Relaxed structures from a DFT study of Mn in place of Ti at the head-to-tail 90° domain wall on (101) in tetragonal PbTiO3

They can include metastable forms and reference structures, such as a clean host or a free molecule. Learned potentials proposed many of the starting structures, and made any amorphous part.

The defect with the wall at one place (MnO156Pb52Ti51, net moment 3 μB), relaxed in r2SCAN+rVV10:
260
Lattice="5.7218 7.7498 0 -5.7218 7.7498 0 2.6089 -0.0001 37.0891" pbc="T T T"
O 1.335 1.937 0.391
O -1.516 5.813 0.448
O 1.335 5.812 0.391
O 4.206 5.813 0.449
O -1.516 9.687 0.449
O 1.335 9.687 0.391
O 4.206 9.688 0.449
O 1.335 13.562 0.391
O -0.066 3.875 1.817
O -0.066 7.75 1.817
O 5.656 7.75 1.817
O -0.066 11.625 1.817
Ti -0.259 1.938 2.076
Ti -0.259 5.813 2.076
Ti -0.259 9.688 2.076
Ti -0.259 13.563 2.076
Pb 2.502 3.876 2.208
Pb -3.22 7.751 2.208
Pb 2.501 7.751 2.208
Pb 2.502 11.626 2.208
O 1.282 1.938 3.254
O -1.578 5.813 3.268
O 1.282 5.813 3.254
O 4.144 5.813 3.268
O -1.578 9.688 3.268
O 1.282 9.688 3.254
O 4.144 9.688 3.268
O 1.282 13.563 3.254
O 2.598 3.876 4.673
O -3.124 7.751 4.673
O 2.598 7.751 4.673
O 2.598 11.626 4.673
Ti -3.374 5.814 4.942
Ti 2.348 5.814 4.942
Ti -3.374 9.688 4.942
Ti 2.348 9.689 4.942
Pb -0.63 3.876 5.056
Pb -0.63 7.751 5.056
Pb 5.092 7.751 5.056
Pb -0.63 11.626 5.056
O 1.04 1.939 6.121
O -1.814 5.813 6.115
O 1.039 5.814 6.121
O 3.907 5.814 6.116
O -1.814 9.689 6.115
O 1.04 9.689 6.121
O 3.908 9.689 6.115
O 1.04 13.564 6.121
O -0.509 3.876 7.541
O -0.509 7.752 7.54
O 5.213 7.751 7.541
O -0.509 11.627 7.541
Ti -0.768 1.939 7.803
Ti -0.767 5.814 7.803
Ti -0.768 9.689 7.803
Ti -0.768 13.564 7.804
Pb 1.976 3.877 7.926
Pb -3.746 7.751 7.926
Pb 1.976 7.752 7.926
Pb 1.976 11.627 7.926
O 0.8 1.939 8.976
O -2.072 5.814 8.985
O 0.8 5.814 8.976
O 3.649 5.814 8.986
O -2.073 9.689 8.985
O 0.8 9.689 8.976
O 3.649 9.689 8.985
O 0.799 13.564 8.978
O 2.1 3.877 10.404
O -3.622 7.751 10.404
O 2.1 7.752 10.404
O 2.1 11.627 10.404
Ti 1.841 1.939 10.666
Ti 1.841 5.814 10.667
Ti 1.841 9.69 10.666
Ti 1.84 13.564 10.668
Pb -1.137 3.878 10.786
Pb -1.137 7.751 10.787
Pb 4.584 7.751 10.79
Pb -1.138 11.628 10.79
O 0.536 1.938 11.848
O -2.313 5.814 11.838
O 0.535 5.814 11.847
O 3.408 5.814 11.84
O -2.312 9.689 11.837
O 0.536 9.691 11.848
O 3.41 9.689 11.837
O 0.537 13.564 11.852
O -1.014 3.878 13.266
O -1.015 7.751 13.266
O 4.703 7.751 13.268
O -1.02 11.628 13.269
Ti -1.277 5.814 13.531
Ti 4.441 5.815 13.536
Ti -1.275 9.688 13.529
Ti 4.447 9.691 13.529
Pb 1.465 3.873 13.647
Pb 1.465 7.756 13.647
Pb -4.258 7.748 13.655
Pb 1.463 11.631 13.655
O 0.293 1.936 14.7
O -2.587 5.814 14.708
O 0.292 5.814 14.703
O 3.129 5.815 14.709
O -2.588 9.681 14.703
O 0.293 9.693 14.7
O 3.134 9.698 14.703
O 0.284 13.564 14.72
O 1.589 3.875 16.127
O -4.141 7.741 16.138
O 1.589 7.754 16.127
O 1.581 11.637 16.138
Ti 1.343 1.937 16.395
Ti 1.347 5.814 16.385
Ti 1.343 9.691 16.395
Ti 1.324 13.564 16.414
Pb -1.643 3.881 16.508
Pb -1.643 7.746 16.508
Pb 4.077 7.764 16.502
Pb -1.645 11.613 16.502
O -2.807 9.693 17.546
O 2.915 9.686 17.546
O 0.022 1.923 17.568
O -2.824 5.814 17.56
O 0.032 5.814 17.563
O 2.913 5.814 17.57
O 0.022 9.706 17.569
O -0.014 13.564 17.608
O -1.482 3.875 18.965
O 4.223 3.913 18.966
O 4.224 7.716 18.965
O -1.482 7.753 18.965
Mn 4.114 5.813 19.121
Ti -1.644 5.813 19.245
Ti -1.637 9.675 19.236
Ti 4.085 9.7 19.236
Pb 1.188 3.915 19.324
Pb 1.189 7.709 19.324
Pb 6.782 7.738 19.329
Pb 1.06 11.637 19.33
O 2.745 5.814 20.313
O 5.503 5.813 20.348
O 2.723 1.934 20.424
O -0.112 5.814 20.361
O -0.137 9.706 20.373
O 2.723 9.693 20.424
O 5.586 9.672 20.373
O 2.718 13.563 20.437
O 1.289 3.874 21.765
O 6.991 7.737 21.785
O 1.289 7.752 21.765
O 1.27 11.638 21.785
Ti 1.433 1.927 22.043
Ti 1.425 5.812 22.028
Ti 1.433 9.698 22.043
Pb 4.363 3.93 22.115
Pb 4.362 7.69 22.114
Ti 1.466 13.562 22.071
Pb -1.331 7.78 22.171
Pb 4.39 11.593 22.171
O 2.77 1.922 23.226
O -0.055 5.812 23.218
O 2.794 5.813 23.186
O 5.638 5.813 23.219
O -0.086 9.677 23.217
O 2.77 9.703 23.227
O 5.636 9.698 23.217
O 2.788 13.562 23.249
O 4.304 3.876 24.624
O -1.409 7.748 24.628
O 4.304 7.748 24.624
O 4.312 11.626 24.628
Ti -1.173 5.812 24.904
Ti 4.553 5.812 24.897
Ti -1.171 9.699 24.89
Ti 4.551 9.675 24.89
Pb 1.803 3.872 25.009
Pb -3.917 7.759 25.021
Pb 1.803 7.751 25.009
Pb 1.805 11.614 25.021
O 2.992 1.936 26.07
O 0.14 5.812 26.08
O 2.987 5.812 26.061
O 5.859 5.812 26.081
O 0.138 9.695 26.073
O 2.992 9.688 26.07
O 5.86 9.679 26.073
O 3.002 13.562 26.081
O 1.685 3.873 27.49
O 7.411 7.749 27.5
O 1.685 7.75 27.49
O 1.689 11.624 27.5
Ti 1.944 1.938 27.76
Ti 1.941 5.812 27.753
Ti 1.944 9.686 27.76
Ti 1.946 13.562 27.763
Pb -0.8 3.872 27.878
Pb 4.922 7.748 27.88
Pb -0.8 7.751 27.878
Pb -0.799 11.625 27.88
O 3.25 1.94 28.941
O 0.377 5.812 28.929
O 3.248 5.812 28.934
O 6.1 5.812 28.933
O 0.377 9.686 28.931
O 3.25 9.684 28.941
O 6.099 9.687 28.93
O 3.251 13.562 28.946
O 4.8 3.875 30.359
O -0.923 7.75 30.358
O 4.8 7.749 30.359
O 4.799 11.624 30.358
Ti -0.667 5.812 30.621
Ti 5.058 5.812 30.624
Ti -0.666 9.687 30.623
Ti 5.056 9.687 30.623
Pb 2.315 3.875 30.741
Pb -3.406 7.75 30.742
Pb 2.315 7.748 30.741
Pb 2.316 11.624 30.742
O 3.489 1.937 31.794
O 0.643 5.812 31.799
O 3.489 5.812 31.793
O 6.366 5.812 31.803
O 0.644 9.686 31.801
O 3.489 9.686 31.794
O 6.365 9.687 31.801
O 3.49 13.562 31.795
O 2.189 3.875 33.221
O 2.189 7.749 33.221
O 7.911 7.75 33.222
O 2.189 11.624 33.222
Ti 2.433 1.937 33.486
Ti 2.433 5.812 33.486
Ti 2.433 9.687 33.486
Ti 2.433 13.562 33.486
Pb -0.302 3.875 33.597
Pb -0.302 7.749 33.597
Pb 5.42 7.75 33.598
Pb -0.302 11.624 33.598
O 3.749 1.938 34.668
O 0.871 5.812 34.652
O 3.749 5.812 34.668
O 6.593 5.812 34.653
O 0.871 9.687 34.653
O 3.748 9.687 34.668
O 6.593 9.687 34.653
O 3.749 13.562 34.669
O 5.276 3.875 36.065
O -0.446 7.75 36.064
O 5.276 7.75 36.065
O 5.275 11.625 36.064
Ti -0.269 5.812 36.344
Ti 5.454 5.812 36.344
Ti -0.268 9.687 36.344
Ti 5.453 9.688 36.344
Pb 2.709 3.875 36.43
Pb -3.013 7.75 36.43
Pb 2.709 7.75 36.43
Pb 2.709 11.625 36.43

The defect with the wall at one place (MnO156Pb52Ti51, net moment 3 μB), relaxed in r2SCAN+rVV10:
260
Lattice="5.7218 7.7498 0 -5.7218 7.7498 0 2.3966 -0.0001 37.0891" pbc="T T T"
O 1.132 1.938 0.389
O -1.719 5.813 0.447
O 1.132 5.812 0.389
O 4.003 5.813 0.448
O -1.718 9.687 0.447
O 1.132 9.687 0.389
O 4.003 9.688 0.447
O 1.132 13.562 0.39
O -0.269 3.876 1.816
O -0.269 7.751 1.816
O 5.453 7.751 1.816
O -0.269 11.626 1.816
Ti -0.462 1.939 2.077
Ti -0.462 5.813 2.077
Ti -0.462 9.688 2.077
Ti -0.462 13.563 2.077
Pb 2.298 3.877 2.21
Pb -3.424 7.751 2.209
Pb 2.298 7.752 2.209
Pb 2.298 11.626 2.209
O 1.078 1.938 3.254
O -1.782 5.814 3.268
O 1.078 5.813 3.254
O 3.94 5.813 3.268
O -1.782 9.688 3.268
O 1.078 9.688 3.254
O 3.94 9.688 3.268
O 1.078 13.563 3.254
O 2.393 3.876 4.673
O -3.329 7.751 4.673
O 2.392 7.751 4.673
O 2.393 11.626 4.673
Ti -3.58 5.814 4.945
Ti 2.142 5.814 4.945
Ti -3.58 9.689 4.945
Ti 2.142 9.689 4.944
Pb -0.835 3.877 5.059
Pb -0.835 7.752 5.059
Pb 4.886 7.752 5.059
Pb -0.836 11.627 5.059
O 0.834 1.939 6.122
O -2.02 5.814 6.117
O 0.833 5.814 6.122
O 3.701 5.814 6.117
O -2.02 9.689 6.117
O 0.834 9.689 6.122
O 3.702 9.689 6.117
O 0.834 13.564 6.122
O -0.717 3.877 7.543
O -0.716 7.752 7.543
O 5.005 7.752 7.543
O -0.717 11.627 7.543
Ti -0.975 5.815 7.806
Ti 4.746 5.815 7.808
Ti -0.975 9.69 7.807
Ti 4.747 9.69 7.807
Pb 1.769 3.877 7.931
Pb -3.953 7.752 7.931
Pb 1.769 7.753 7.931
Pb 1.768 11.628 7.931
O 0.592 1.939 8.979
O -2.28 5.815 8.988
O 0.592 5.815 8.978
O 3.441 5.815 8.988
O -2.281 9.689 8.987
O 0.592 9.69 8.979
O 3.441 9.69 8.987
O 0.591 13.565 8.98
O 1.89 3.877 10.407
O -3.832 7.752 10.407
O 1.89 7.753 10.407
O 1.89 11.628 10.407
Ti 1.632 1.939 10.671
Ti 1.632 5.815 10.671
Ti 1.632 9.691 10.671
Ti 1.631 13.565 10.674
Pb -1.346 3.879 10.792
Pb -1.346 7.751 10.792
Pb 4.376 7.753 10.795
Pb -1.346 11.628 10.795
O 0.325 1.939 11.85
O -2.524 5.815 11.844
O 0.326 5.815 11.849
O 3.198 5.815 11.844
O -2.522 9.689 11.841
O 3.199 9.691 11.841
O 0.325 9.691 11.85
O 0.325 13.565 11.855
O -1.224 3.879 13.27
O -1.224 7.751 13.27
O 4.493 7.752 13.272
O -1.229 11.628 13.272
Ti -1.484 5.815 13.539
Ti 4.235 5.815 13.538
Ti -1.482 9.688 13.534
Ti 4.24 9.692 13.534
Pb 1.26 3.875 13.651
Pb -4.463 7.75 13.66
Pb 1.26 7.755 13.652
Pb 1.259 11.63 13.66
O 0.086 1.939 14.702
O -2.796 5.815 14.715
O 0.085 5.815 14.708
O 2.922 5.815 14.712
O -2.795 9.681 14.708
O 0.086 9.692 14.702
O 2.927 9.699 14.708
O 0.077 13.565 14.72
O 1.388 3.876 16.127
O -4.347 7.743 16.139
O 1.388 7.753 16.127
O 1.375 11.636 16.139
Ti 1.143 1.939 16.397
Ti 1.153 5.814 16.389
Ti 1.142 9.69 16.397
Ti 1.126 13.564 16.413
Pb 3.884 3.861 16.503
Pb -1.836 7.747 16.518
Pb 3.885 7.767 16.503
Pb 3.886 11.631 16.518
O -0.183 1.935 17.563
O -3.029 5.815 17.57
O -0.167 5.814 17.563
O 2.72 5.814 17.573
O -3.012 9.692 17.553
O -0.184 9.694 17.564
O 2.71 9.687 17.553
O -0.216 13.564 17.599
O 4.032 3.908 18.966
O -1.695 7.749 18.976
O 4.033 7.721 18.966
O 4.026 11.628 18.975
Mn 3.928 5.813 19.109
Ti -1.859 9.678 19.239
Ti 3.862 9.697 19.239
Pb 0.967 3.922 19.338
Ti -1.879 5.813 19.253
Pb 0.968 7.7 19.338
Pb 6.573 7.746 19.338
Pb 0.851 11.629 19.339
O 2.596 5.815 20.31
O 5.333 5.813 20.347
O 2.517 1.942 20.424
O -0.312 5.813 20.382
O -0.338 9.691 20.384
O 2.517 9.684 20.425
O 5.384 9.688 20.384
O 2.502 13.563 20.439
O 1.043 3.884 21.767
O 1.042 7.741 21.767
O 6.737 7.746 21.778
O 1.017 11.629 21.779
Ti 1.003 1.935 22.05
Ti 1.003 9.689 22.05
Pb 3.821 3.964 22.085
Ti 0.951 5.812 22.068
Pb 3.822 7.657 22.084
Ti 1.033 13.562 22.063
Pb -1.887 7.808 22.171
Pb 3.834 11.563 22.171
O 2.424 1.917 23.21
O -0.431 5.812 23.248
O 2.443 5.813 23.169
O 5.273 5.812 23.216
O -0.436 9.662 23.229
O 2.424 9.707 23.21
O 5.286 9.713 23.229
O 2.412 13.563 23.233
O 3.892 3.875 24.609
O -1.833 7.746 24.621
O 3.892 7.748 24.61
O 3.888 11.627 24.621
Ti -1.613 5.811 24.909
Ti 4.126 5.811 24.879
Ti -1.599 9.702 24.877
Ti 4.123 9.67 24.877
Pb 1.378 3.868 25.01
Pb 1.379 7.754 25.01
Pb 7.094 7.758 25.014
Pb 1.372 11.613 25.014
O 2.567 1.939 26.06
O -0.296 5.811 26.084
O 2.564 5.811 26.051
O 5.429 5.811 26.07
O -0.294 9.694 26.069
O 2.567 9.683 26.06
O 5.428 9.679 26.069
O 2.57 13.561 26.075
O 1.259 3.873 27.482
O 1.259 7.749 27.482
O 6.984 7.749 27.49
O 1.262 11.623 27.49
Ti 1.514 5.811 27.747
Ti 1.518 1.935 27.754
Ti 1.517 9.686 27.754
Ti 1.516 13.561 27.761
Pb 4.495 3.874 27.872
Pb 4.495 7.748 27.872
Pb -1.225 7.752 27.871
Pb 4.497 11.62 27.871
O 2.824 1.939 28.933
O -0.047 5.811 28.925
O 2.821 5.811 28.926
O 5.673 5.811 28.926
O -0.047 9.685 28.924
O 2.824 9.683 28.933
O 5.675 9.687 28.925
O 2.823 13.561 28.939
O 4.376 3.874 30.352
O -1.346 7.749 30.353
O 4.376 7.748 30.352
O 4.376 11.623 30.353
Ti -1.089 5.811 30.617
Ti 4.633 5.811 30.62
Ti -1.089 9.686 30.618
Ti 4.633 9.686 30.618
Pb 1.891 3.875 30.737
Pb 1.892 7.748 30.737
Pb 7.615 7.749 30.74
Pb 1.893 11.623 30.74
O 3.067 1.937 31.789
O 0.22 5.811 31.795
O 3.066 5.811 31.788
O 5.943 5.811 31.797
O 0.221 9.686 31.796
O 3.067 9.685 31.789
O 5.943 9.686 31.796
O 3.067 13.561 31.791
O 1.769 3.874 33.216
O 1.769 7.749 33.216
O 7.492 7.749 33.218
O 1.77 11.624 33.218
Ti 2.014 1.937 33.484
Ti 2.013 5.812 33.484
Ti 2.014 9.686 33.484
Ti 2.014 13.562 33.484
Pb 5.001 3.874 33.597
Pb -0.721 7.749 33.596
Pb 5.001 7.75 33.597
Pb 5 11.625 33.596
O 0.454 5.812 34.65
O 0.454 9.686 34.65
O 6.176 9.687 34.65
O 3.331 1.937 34.664
O 3.33 5.812 34.664
O 6.176 5.812 34.65
O 3.331 9.686 34.664
O 3.331 13.562 34.665
O 4.86 3.875 36.062
O -0.862 7.75 36.062
O 4.86 7.75 36.062
O 4.86 11.625 36.062
Ti -0.684 5.813 36.344
Ti 5.038 5.813 36.344
Ti -0.684 9.687 36.344
Ti 5.038 9.688 36.344
Pb 2.293 3.876 36.431
Pb 2.293 7.75 36.431
Pb 8.015 7.75 36.431
Pb 2.293 11.625 36.431

The defect with the wall at one place (MnO156Pb52Ti51, net moment 3 μB), relaxed in r2SCAN+rVV10:
260
Lattice="5.7218 7.7498 0 -5.7218 7.7498 0 2.1353 -0.0001 37.0891" pbc="T T T"
O 1.123 1.938 0.389
O -1.727 5.813 0.447
O 1.123 5.813 0.389
O 3.995 5.813 0.447
O -1.727 9.688 0.447
O 1.123 9.687 0.389
O 3.995 9.688 0.447
O 1.124 13.562 0.39
O -0.276 3.876 1.815
O -0.276 7.75 1.815
O 5.446 7.751 1.816
O -0.276 11.625 1.816
Ti -0.47 1.938 2.074
Ti -0.47 5.813 2.074
Ti -0.47 9.688 2.074
Ti -0.47 13.563 2.074
Pb 2.29 3.876 2.204
Pb -3.432 7.751 2.204
Pb 2.29 7.751 2.204
Pb 2.29 11.626 2.204
O 1.072 1.938 3.252
O -1.788 5.813 3.266
O 1.072 5.813 3.252
O 3.934 5.813 3.267
O -1.788 9.688 3.266
O 1.072 9.688 3.252
O 3.934 9.688 3.266
O 1.072 13.563 3.252
O 2.389 3.876 4.671
O -3.333 7.751 4.671
O 2.389 7.751 4.671
O 2.389 11.626 4.671
Ti -3.583 5.814 4.939
Ti 2.139 5.814 4.939
Ti -3.583 9.689 4.939
Ti 2.138 9.689 4.939
Pb -0.84 3.877 5.052
Pb -0.84 7.752 5.052
Pb 4.882 7.751 5.052
Pb -0.84 11.627 5.052
O 0.831 1.939 6.119
O -2.023 5.814 6.113
O 0.831 5.814 6.119
O 3.699 5.814 6.113
O -2.023 9.689 6.113
O 0.831 9.689 6.119
O 3.699 9.689 6.113
O 0.831 13.564 6.119
O -0.716 3.877 7.538
O -0.716 7.752 7.538
O 5.005 7.752 7.538
O -0.717 11.627 7.538
Ti -0.975 1.94 7.8
Ti -0.975 5.814 7.799
Ti -0.975 9.689 7.8
Ti -0.975 13.564 7.801
Pb 1.769 3.877 7.922
Pb -3.954 7.751 7.922
Pb 1.769 7.753 7.922
Pb 1.768 11.628 7.922
O 0.593 1.939 8.973
O -2.279 5.814 8.982
O 0.593 5.815 8.973
O 3.442 5.815 8.983
O -2.28 9.689 8.982
O 0.593 9.69 8.973
O 3.442 9.69 8.982
O 0.593 13.564 8.975
O 1.894 3.877 10.401
O -3.828 7.752 10.401
O 1.894 7.753 10.401
O 1.894 11.628 10.401
Ti 1.636 1.939 10.662
Ti 1.636 5.815 10.662
Ti 1.636 9.691 10.662
Ti 1.635 13.565 10.665
Pb -1.342 3.879 10.782
Pb -1.342 7.751 10.782
Pb 4.38 7.752 10.784
Pb -1.342 11.627 10.784
O 0.33 1.939 11.843
O -2.518 5.815 11.836
O 0.331 5.815 11.843
O 3.203 5.815 11.837
O -2.517 9.689 11.833
O 0.33 9.691 11.844
O 3.205 9.69 11.833
O 0.331 13.565 11.848
O -1.216 3.879 13.261
O -1.216 7.751 13.261
O 4.501 7.752 13.264
O -1.221 11.628 13.264
Ti -1.477 5.815 13.528
Ti 4.241 5.815 13.527
Ti -1.476 9.688 13.522
Ti 4.246 9.692 13.522
Pb 1.266 3.876 13.642
Pb -4.456 7.75 13.649
Pb 1.266 7.753 13.642
Pb 1.266 11.629 13.649
O 0.093 1.939 14.694
O -2.787 5.815 14.705
O 0.092 5.815 14.701
O 2.932 5.815 14.706
O -2.786 9.68 14.699
O 0.093 9.69 14.694
O 2.936 9.699 14.699
O 0.084 13.565 14.711
O 1.397 3.877 16.12
O -4.339 7.743 16.131
O 1.397 7.752 16.119
O 1.383 11.635 16.131
Ti 1.141 1.939 16.384
Ti 1.156 5.814 16.382
Ti 1.141 9.689 16.384
Ti 1.122 13.564 16.4
Pb -1.837 3.88 16.506
Pb -1.837 7.748 16.505
Pb 3.884 7.763 16.495
Pb -1.838 11.615 16.495
O -3.007 9.692 17.543
O 2.714 9.686 17.544
O -0.175 1.937 17.555
O -3.025 5.814 17.557
O -0.159 5.814 17.556
O 2.728 5.814 17.568
O -0.175 9.691 17.555
O -0.208 13.564 17.589
O -1.704 3.877 18.972
O 4.03 7.72 18.963
O -1.704 7.75 18.972
O -1.692 11.658 18.963
Mn 3.901 5.813 19.107
Ti -1.937 5.813 19.238
Ti -1.913 9.684 19.229
Ti 3.808 9.692 19.229
Pb 0.877 3.919 19.341
Pb 0.877 7.706 19.341
Pb 6.52 7.755 19.344
Pb 0.799 11.621 19.345
O 2.592 5.814 20.304
O 2.486 1.95 20.408
O -0.351 5.813 20.39
O 5.325 5.813 20.357
O -0.368 9.687 20.388
O 2.486 9.676 20.408
O 5.354 9.69 20.388
O 2.469 13.563 20.419
O 0.954 3.89 21.785
O 0.954 7.735 21.785
O 6.657 7.753 21.794
O 0.936 11.623 21.794
Ti 0.76 1.943 22.08
Pb 3.501 3.943 22.084
Ti 0.714 5.812 22.103
Pb 3.502 7.679 22.083
Ti 0.76 9.681 22.08
Ti 0.767 13.562 22.076
Pb -2.232 7.78 22.17
Pb 3.49 11.593 22.17
O 2.262 1.931 23.213
O 2.271 5.812 23.181
O 5.107 5.812 23.25
O 2.262 9.694 23.214
O 2.242 13.562 23.222
O -0.619 5.812 23.286
O -0.601 9.666 23.267
O 5.121 9.709 23.267
O 3.665 3.876 24.63
O -2.069 7.747 24.64
O 3.664 7.748 24.63
O 3.653 11.626 24.64
Ti -1.88 5.811 24.915
Ti 3.857 5.811 24.887
Ti -1.867 9.699 24.882
Ti 3.855 9.673 24.882
Pb 1.103 3.863 25.027
Pb 1.104 7.758 25.027
Pb 6.815 7.754 25.026
Pb 1.094 11.618 25.026
O 2.311 1.942 26.069
O -0.555 5.811 26.098
O 2.312 5.811 26.063
O 5.174 5.811 26.081
O -0.551 9.689 26.081
O 2.311 9.681 26.069
O 5.171 9.684 26.081
O 2.309 13.561 26.081
O 0.997 3.873 27.488
O 0.998 7.749 27.488
O 6.721 7.749 27.492
O 1 11.623 27.492
Ti 1.251 1.935 27.76
Ti 1.247 5.811 27.755
Ti 1.251 9.687 27.76
Ti 1.248 13.561 27.766
Pb 4.228 3.873 27.869
Pb 4.228 7.749 27.869
Pb -1.491 7.752 27.868
Pb 4.23 11.62 27.868
O 2.559 1.938 28.938
O -0.309 5.811 28.933
O 2.557 5.811 28.933
O 5.409 5.811 28.931
O -0.31 9.685 28.931
O 2.559 9.684 28.938
O 5.412 9.687 28.931
O 2.557 13.561 28.943
O 4.109 3.874 30.357
O -1.613 7.749 30.359
O 4.109 7.748 30.357
O 4.109 11.623 30.359
Ti -1.354 5.811 30.62
Ti 4.366 5.811 30.621
Ti -1.355 9.686 30.621
Ti 4.367 9.686 30.621
Pb 1.627 3.875 30.739
Pb 1.627 7.749 30.739
Pb 7.35 7.749 30.741
Pb 1.628 11.624 30.741
O 2.8 1.937 31.793
O -0.046 5.811 31.8
O 2.799 5.811 31.792
O 5.675 5.811 31.8
O -0.046 9.687 31.8
O 2.8 9.686 31.793
O 5.676 9.686 31.8
O 2.8 13.561 31.794
O 1.501 3.874 33.22
O 1.501 7.749 33.22
O 7.224 7.749 33.221
O 1.502 11.624 33.221
Ti 1.746 1.937 33.484
Ti 1.746 5.812 33.484
Ti 1.746 9.686 33.484
Ti 1.747 13.562 33.485
Pb 4.734 3.875 33.595
Pb -0.989 7.749 33.594
Pb 4.734 7.75 33.595
Pb 4.733 11.625 33.594
O 3.062 1.937 34.667
O 0.185 5.812 34.651
O 3.062 5.812 34.666
O 5.907 5.812 34.652
O 0.185 9.687 34.651
O 3.062 9.686 34.667
O 5.907 9.687 34.651
O 3.063 13.562 34.667
O 4.59 3.875 36.063
O -1.132 7.75 36.064
O 4.59 7.75 36.064
O 4.59 11.625 36.064
Ti -0.954 5.813 36.343
Ti 4.769 5.813 36.343
Ti -0.953 9.687 36.343
Ti 4.769 9.688 36.343
Pb 2.024 3.876 36.427
Pb 2.024 7.75 36.427
Pb 7.746 7.751 36.427
Pb 2.024 11.625 36.427
